Relaxed surfaces of FeH (P63/mmc)

Miller indices refer to the conventional cell with roughly a = 2.7 Å, c = 8.8 Å. A slab's termination, or an adsorbate's site, needn't be the most stable one. Unless it was free, the lattice is the bulk crystal's, which may come from another functional.

A (0001) slab (16 Fe and 16 H atoms, net moment 41.8 μB), relaxed in r2SCAN with the first 18 atoms held:
32
Lattice="2.6321 0 0 0 4.5589 0 0 0 32.3951" pbc="T T F"
H 0 1.52 11.634
H 1.316 3.799 11.634
Fe 0 0 12.749
Fe 1.316 2.279 12.749
H 1.316 0.76 13.863
H 0 3.039 13.863
Fe 0 1.52 15.03
Fe 1.316 3.799 15.03
H 1.316 0.76 16.198
H 0 3.039 16.198
Fe 0 0 17.312
Fe 1.316 2.279 17.312
H 0 1.52 18.427
H 1.316 3.799 18.427
Fe 1.316 0.76 19.594
Fe 0 3.039 19.594
H 0 1.52 20.761
H 1.316 3.799 20.761
H 1.316 0.738 7.24
Fe 0 0.01 8.19
Fe 1.316 2.27 8.223
H 1.316 3.808 9.176
H 0 1.5 9.325
Fe 1.316 0.759 10.501
Fe 0 3.044 10.465
Fe 1.316 2.285 21.85
Fe 0 0.004 21.894
H 0 3.037 22.884
H 1.316 0.771 23.12
Fe 0 1.598 24.109
Fe 1.316 3.86 24.194
H 0 3.101 25.132

A (0001) slab (8 Fe and 8 H atoms, net moment 20.8 μB), relaxed in r2SCAN with the first 8 atoms held:
16
Lattice="2.6321 0 0 -1.316 2.2794 0 0 0 31.228" pbc="T T F"
H 0 1.52 11.634
Fe 0 0 12.749
H 1.316 0.76 13.863
Fe 0 1.52 15.03
H 1.316 0.76 16.198
Fe 0 0 17.312
H 0 1.52 18.427
Fe 1.316 0.76 19.594
H 1.316 0.76 7.312
Fe 0 0 8.227
H 0 1.52 9.299
Fe 1.316 0.76 10.493
H 0 1.52 20.744
Fe 0 0 21.862
H 1.316 0.76 23.047
Fe 0 1.52 24.119

A (0001) slab (40 Fe and 40 H atoms, net moment 106.2 μB), relaxed in r2SCAN:
80
Lattice="2.6321 0 0 0 18.8158 0 0 0 25.1976" pbc="T T F"
H 1.316 17.234 6.946
Fe 0 18.572 7.346
H 1.316 3.477 7.353
H 0 7.73 7.421
H 0 12.966 7.384
Fe 1.316 6.735 8.033
Fe 0 16.246 7.983
H 1.316 10.16 8.115
Fe 0 4.335 8.181
Fe 1.316 13.83 8.201
Fe 1.316 1.966 8.401
Fe 0 11.419 8.519
H 0 0.76 8.827
Fe 0 8.956 8.931
H 1.316 5.248 9.024
H 0 14.751 9.031
H 0 2.927 9.407
H 1.316 12.376 9.397
Fe 1.316 18.237 9.423
H 1.316 7.677 9.657
H 0 16.98 9.85
Fe 0 6.326 10.151
Fe 1.316 15.686 10.214
Fe 1.316 3.861 10.406
Fe 0 13.291 10.431
Fe 1.316 10.851 10.602
Fe 0 1.473 10.689
H 0 9.563 10.946
H 1.316 0.15 11.148
H 0 4.792 11.349
Fe 1.316 8.344 11.363
H 1.316 14.226 11.398
H 1.316 2.406 11.646
H 0 11.829 11.628
Fe 0 17.705 11.581
H 0 7.11 11.863
H 1.316 16.476 12.08
Fe 1.316 5.76 12.304
Fe 0 15.153 12.444
Fe 0 3.323 12.599
Fe 1.316 12.731 12.599
Fe 0 10.309 12.753
Fe 1.316 0.887 12.893
H 1.316 8.986 13.117
H 0 18.353 13.334
H 1.316 4.24 13.551
Fe 0 7.757 13.617
H 0 13.633 13.569
H 0 1.855 13.848
H 1.316 11.236 13.799
Fe 1.316 17.119 13.834
H 1.316 6.496 14.05
H 0 15.899 14.251
Fe 0 5.174 14.508
Fe 1.316 14.611 14.596
Fe 1.316 2.786 14.792
Fe 0 12.171 14.767
Fe 0 0.321 15.046
Fe 1.316 9.777 14.984
H 0 8.482 15.348
H 1.316 17.785 15.541
H 0 3.719 15.791
Fe 1.316 7.225 15.774
H 1.316 13.086 15.801
H 1.316 1.399 16.174
H 0 10.712 16.166
Fe 0 16.506 16.266
H 0 5.886 16.371
Fe 0 14.043 16.679
Fe 1.316 4.68 16.796
Fe 0 2.311 17.017
Fe 1.316 11.632 16.997
H 1.316 15.302 17.083
Fe 0 9.216 17.214
Fe 1.316 18.727 17.164
H 1.316 3.17 17.845
H 0 12.497 17.814
H 0 17.733 17.776
Fe 0 6.89 17.852
H 1.316 8.228 18.251

A (10-13) slab (48 Fe and 48 H atoms, net moment 130.3 μB), relaxed in r2SCAN:
96
Lattice="5.2641 0 0 1.316 11.405 0 0 0 25.0855" pbc="T T F"
H 1.025 5.462 6.429
H 2.266 7.802 7.218
H 4.912 7.801 7.215
H 5.693 10.648 7.246
H 3.064 10.659 7.257
Fe 0.538 4.145 7.41
H 5.52 2.32 7.493
H 2.83 1.767 7.659
Fe 1.016 6.534 7.754
Fe 3.626 6.568 7.911
Fe 3.504 9.004 8.009
Fe 6.121 8.991 8.017
H 3.992 4.268 8.206
Fe 1.698 11.348 8.208
Fe 4.341 11.401 8.208
Fe 1.51 2.349 8.749
Fe 4.126 2.466 8.662
H 4.273 0.68 9.22
H 1.532 0.558 9.367
Fe 2.463 4.663 9.376
Fe 5.086 4.752 9.552
H 1.15 6.099 9.601
H 3.768 6.107 9.774
Fe 2.461 7.419 9.895
Fe 5.119 7.399 9.886
H 3.834 8.726 9.924
H 2.701 2.816 10.023
H 1.197 8.725 9.97
H 5.313 2.781 10.078
Fe 2.685 10.061 10.089
Fe 5.3 10.054 10.081
Fe 2.737 0.989 10.638
Fe 5.34 0.987 10.638
Fe 1.356 3.293 11.295
H 1.336 10.59 11.304
H 3.962 10.566 11.329
Fe 3.961 3.254 11.366
H 2.611 4.617 11.533
H 5.23 4.622 11.482
Fe 1.257 5.938 11.653
Fe 3.882 5.947 11.666
H 2.549 7.283 11.785
H 5.192 7.288 11.774
H 1.366 1.396 11.909
H 4.028 1.394 11.904
Fe 1.229 8.641 11.911
Fe 3.879 8.644 11.911
Fe 5.269 10.962 12.533
Fe 2.627 10.953 12.553
Fe 2.701 1.866 13.174
Fe 5.351 1.869 13.175
H 2.552 9.116 13.181
H 5.214 9.113 13.176
H 1.389 3.222 13.312
H 4.031 3.227 13.3
Fe 2.698 4.563 13.419
Fe 5.323 4.571 13.432
H 1.35 5.888 13.603
H 3.97 5.893 13.552
Fe 2.62 7.256 13.719
Fe 5.224 7.217 13.79
H 3.935 11.349 13.757
H 6.56 11.325 13.781
Fe 1.24 9.523 14.447
Fe 3.843 9.521 14.448
Fe 3.895 0.449 14.996
Fe 1.28 0.456 15.004
H 1.267 7.729 15.007
H 5.383 1.784 15.116
H 3.879 7.693 15.062
H 2.746 1.783 15.161
Fe 1.462 3.111 15.2
Fe 4.119 3.091 15.191
H 2.812 4.403 15.312
H 5.43 4.411 15.485
Fe 1.495 5.758 15.534
Fe 4.118 5.847 15.71
H 5.048 9.951 15.718
H 2.308 9.83 15.866
Fe 5.07 8.161 16.336
Fe 2.455 8.043 16.424
H 2.589 6.241 16.879
Fe 3.555 10.513 16.878
Fe 6.198 10.567 16.877
Fe 0.459 1.519 17.068
Fe 3.076 1.506 17.076
Fe 2.955 3.941 17.175
Fe 5.564 3.975 17.332
H 3.75 8.742 17.427
H 1.06 8.19 17.593
Fe 0.778 6.365 17.676
H 2.203 11.267 17.839
H 4.832 11.256 17.829
H 1.668 2.709 17.87
H 4.314 2.707 17.867
H 5.555 5.048 18.657
